Relaxed structures: R3m RbIO3(11-20) on Pn-3m SiC2N4(100)

3 cells of RbIO3(11-20) on 2 of SiC2N4(100), with [1-102] along [010]; the film is strained by +5.0% and −0.9% in the plane and −1.0% along its normal. The learned potential PET-MAD placed the film on the substrate, for up to three pairs of terminations. DFT then relaxed up to 6 Å on each side of the interface, with the rest of the substrate held and the rest of the film rigid, and the same atoms of each slab alone.

The interface (24 C, 18 I, 48 N, 54 O, 18 Rb and 12 Si atoms), relaxed in r2SCAN+rVV10:
174
Lattice="6.6394 0 0 0 13.2788 0 0 0 50.4" pbc="T T F"
N 6.25 0.354 6.627
N 6.25 6.994 6.627
C 5.962 1.147 7.438
C 5.962 7.787 7.438
N 5.722 2.094 8.307
N 5.722 8.734 8.307
Si 4.474 2.384 9.257
Si 4.474 9.023 9.257
N 3.151 1.415 9.488
N 3.151 8.054 9.488
C 2.099 1.264 10.08
N 4.364 3.817 10.116
C 2.099 7.904 10.08
N 4.364 10.457 10.116
C 5.108 4.778 10.261
C 5.108 11.418 10.261
N 5.747 5.762 10.445
N 5.747 12.401 10.445
N 1.057 1.089 10.636
N 1.057 7.728 10.636
Si 0.055 0.045 11.517
Si 0.055 6.684 11.517
N 5.674 0.966 12.446
N 0.966 5.674 12.446
N 5.674 7.605 12.446
N 0.966 12.313 12.446
C 4.98 1.66 13.14
C 1.66 4.98 13.14
C 4.98 8.299 13.14
C 1.66 11.619 13.14
N 4.286 2.354 13.834
N 2.354 4.286 13.834
N 4.286 8.993 13.834
N 2.354 10.925 13.834
Si 3.32 3.32 14.8
Si 3.32 9.959 14.8
N 2.354 2.354 15.766
N 4.286 4.286 15.766
N 2.354 8.993 15.766
N 4.286 10.925 15.766
C 1.66 1.66 16.46
C 4.98 4.98 16.46
C 1.66 8.299 16.46
C 4.98 11.619 16.46
N 0.966 0.966 17.154
N 5.674 5.674 17.154
N 0.966 7.605 17.154
N 5.674 12.313 17.154
Si 0 0 18.12
Si 0 6.639 18.12
N 5.674 0.966 19.085
N 0.966 5.674 19.085
N 5.674 7.605 19.085
N 0.966 12.313 19.085
C 4.98 1.66 19.779
C 1.66 4.98 19.779
C 4.98 8.299 19.779
C 1.66 11.619 19.779
N 4.286 2.354 20.473
N 2.354 4.286 20.473
N 4.286 8.993 20.473
N 2.354 10.925 20.473
Si 3.108 3.103 21.386
Si 3.197 9.838 21.43
N 1.948 1.995 21.872
N 2.117 8.751 22.139
C 0.947 1.654 22.443
N 4.065 10.649 22.622
N 3.904 3.837 22.698
C 1.483 8.006 22.83
C 4.963 4.378 22.893
N 6.546 1.29 22.955
N 6.027 4.919 23.095
C 4.489 11.6 23.219
N 0.804 7.277 23.518
N 4.888 12.54 23.876
Si 6.348 0.094 24.151
Si 0.329 5.807 24.169
N 1.084 12.45 24.233
C 1.537 11.386 24.706
N 1.652 4.982 24.829
C 1.794 3.719 24.949
N 2.021 2.572 25.14
N 2.035 10.408 25.182
O 5.985 6.107 25.513
O 5.974 0.892 25.597
O 5.571 10.145 25.966
Rb 3.616 8.207 26.505
Rb 3.798 12.279 26.844
I 0.505 1.279 27.072
Rb 3.965 3.684 27.081
I 0.284 10.068 27.141
I 0.358 5.868 27.159
O 0.716 8.281 27.153
O 0.189 4.076 27.331
O 0.975 12.857 27.367
O 5.772 1.435 28.235
O 5.614 6.267 28.241
O 2.423 1.776 28.745
O 2.59 10.191 28.732
O 5.903 10.163 28.676
O 2.455 5.859 28.753
O 3.708 12.877 29.976
I 3.584 1.398 30.109
Rb 0.394 3.599 30.24
O 3.964 4.021 30.184
I 3.631 5.816 30.152
Rb 0.441 8.071 30.246
I 3.677 10.153 30.179
Rb 0.479 12.365 30.213
O 3.923 8.359 30.343
O 2.443 1.518 31.518
O 2.443 5.944 31.518
O 2.443 10.37 31.518
O 5.768 1.513 31.962
O 5.768 5.939 31.962
O 5.768 10.365 31.962
I 0.348 1.307 33.305
Rb 3.766 3.584 33.306
O 0.747 3.937 33.305
I 0.348 5.733 33.305
Rb 3.766 8.01 33.306
O 0.747 8.363 33.305
I 0.348 10.16 33.305
Rb 3.766 12.436 33.306
O 0.747 12.789 33.305
O 5.763 1.518 34.644
O 5.763 5.944 34.644
O 5.763 10.37 34.644
O 2.448 1.513 35.088
O 2.448 5.939 35.088
O 2.448 10.365 35.088
I 3.668 1.307 36.432
Rb 0.446 3.584 36.433
O 4.067 3.937 36.432
I 3.668 5.733 36.432
Rb 0.446 8.01 36.433
O 4.067 8.363 36.432
I 3.668 10.16 36.432
Rb 0.446 12.436 36.433
O 4.067 12.789 36.432
O 2.443 1.518 37.771
O 2.443 5.944 37.771
O 2.443 10.37 37.771
O 5.768 1.513 38.215
O 5.768 5.939 38.215
O 5.768 10.365 38.215
I 0.349 1.354 39.575
Rb 3.823 3.642 39.558
O 0.593 3.96 39.563
I 0.349 5.78 39.575
Rb 3.823 8.069 39.558
O 0.593 8.387 39.563
I 0.349 10.206 39.575
Rb 3.823 12.495 39.558
O 0.593 12.813 39.563
O 5.874 1.474 41.025
O 5.874 5.9 41.025
O 5.874 10.327 41.025
O 2.656 1.511 41.112
O 2.656 5.937 41.112
O 2.656 10.364 41.112
Rb 0.305 3.602 42.676
O 3.822 3.953 42.739
Rb 0.305 8.028 42.676
O 3.822 8.379 42.739
Rb 0.305 12.454 42.676
O 3.822 12.806 42.739
I 3.409 1.317 42.764
I 3.409 5.743 42.764
I 3.409 10.169 42.764
O 1.901 1.358 43.771
O 1.901 5.784 43.771
O 1.901 10.211 43.771

The strained slab of R3m RbIO3(11-20) alone (18 I, 54 O and 18 Rb atoms), relaxed in r2SCAN+rVV10:
90
Lattice="6.6394 0 0 0 13.2788 0 0 0 32" pbc="T T F"
O 5.204 1.373 7.137
O 5.204 5.8 7.137
O 5.204 10.226 7.137
I 0.057 1.317 8.137
I 0.057 5.743 8.137
I 0.057 10.169 8.137
Rb 3.586 3.613 8.207
O 0.438 3.96 8.165
Rb 3.586 8.039 8.207
O 0.438 8.386 8.165
Rb 3.586 12.466 8.207
O 0.438 12.813 8.165
O 5.94 1.51 9.77
O 5.94 5.936 9.77
O 5.94 10.363 9.77
O 2.511 1.491 9.852
O 2.511 5.917 9.852
O 2.511 10.343 9.852
I 3.616 1.363 11.294
Rb 0.448 3.642 11.333
O 3.848 3.983 11.298
I 3.616 5.79 11.294
Rb 0.448 8.068 11.333
O 3.848 8.409 11.298
I 3.616 10.216 11.294
Rb 0.448 12.495 11.333
O 3.848 12.836 11.298
O 2.406 1.518 12.646
O 2.406 5.945 12.646
O 2.406 10.371 12.646
O 5.731 1.514 13.09
O 5.731 5.94 13.09
O 5.731 10.366 13.09
I 0.311 1.308 14.434
Rb 3.729 3.585 14.435
O 0.71 3.937 14.434
I 0.311 5.734 14.434
Rb 3.729 8.011 14.435
O 0.71 8.364 14.434
I 0.311 10.16 14.434
Rb 3.729 12.437 14.435
O 0.71 12.79 14.434
O 5.726 1.518 15.773
O 5.726 5.945 15.773
O 5.726 10.371 15.773
O 2.411 1.514 16.217
O 2.411 5.94 16.217
O 2.411 10.366 16.217
I 3.63 1.308 17.561
Rb 0.409 3.585 17.561
O 4.03 3.937 17.56
I 3.63 5.734 17.561
Rb 0.409 8.011 17.561
O 4.03 8.364 17.56
I 3.63 10.16 17.561
Rb 0.409 12.437 17.561
O 4.03 12.79 17.56
O 2.406 1.518 18.9
O 2.406 5.945 18.9
O 2.406 10.371 18.9
O 5.731 1.514 19.344
O 5.731 5.94 19.344
O 5.731 10.366 19.344
I 0.312 1.355 20.704
Rb 3.786 3.643 20.687
O 0.556 3.961 20.692
I 0.312 5.781 20.704
Rb 3.786 8.069 20.687
O 0.556 8.387 20.692
I 0.312 10.207 20.704
Rb 3.786 12.496 20.687
O 0.556 12.814 20.692
O 2.619 1.512 22.241
O 5.837 1.475 22.154
O 2.619 5.938 22.241
O 5.837 5.901 22.154
O 5.837 10.327 22.154
O 2.619 10.364 22.241
Rb 0.268 3.602 23.805
Rb 0.268 8.029 23.805
Rb 0.268 12.455 23.805
I 3.371 1.318 23.892
O 3.785 3.954 23.867
I 3.371 5.744 23.892
O 3.785 8.38 23.867
I 3.371 10.17 23.892
O 3.785 12.806 23.867
O 1.864 1.359 24.9
O 1.864 5.785 24.9
O 1.864 10.211 24.9
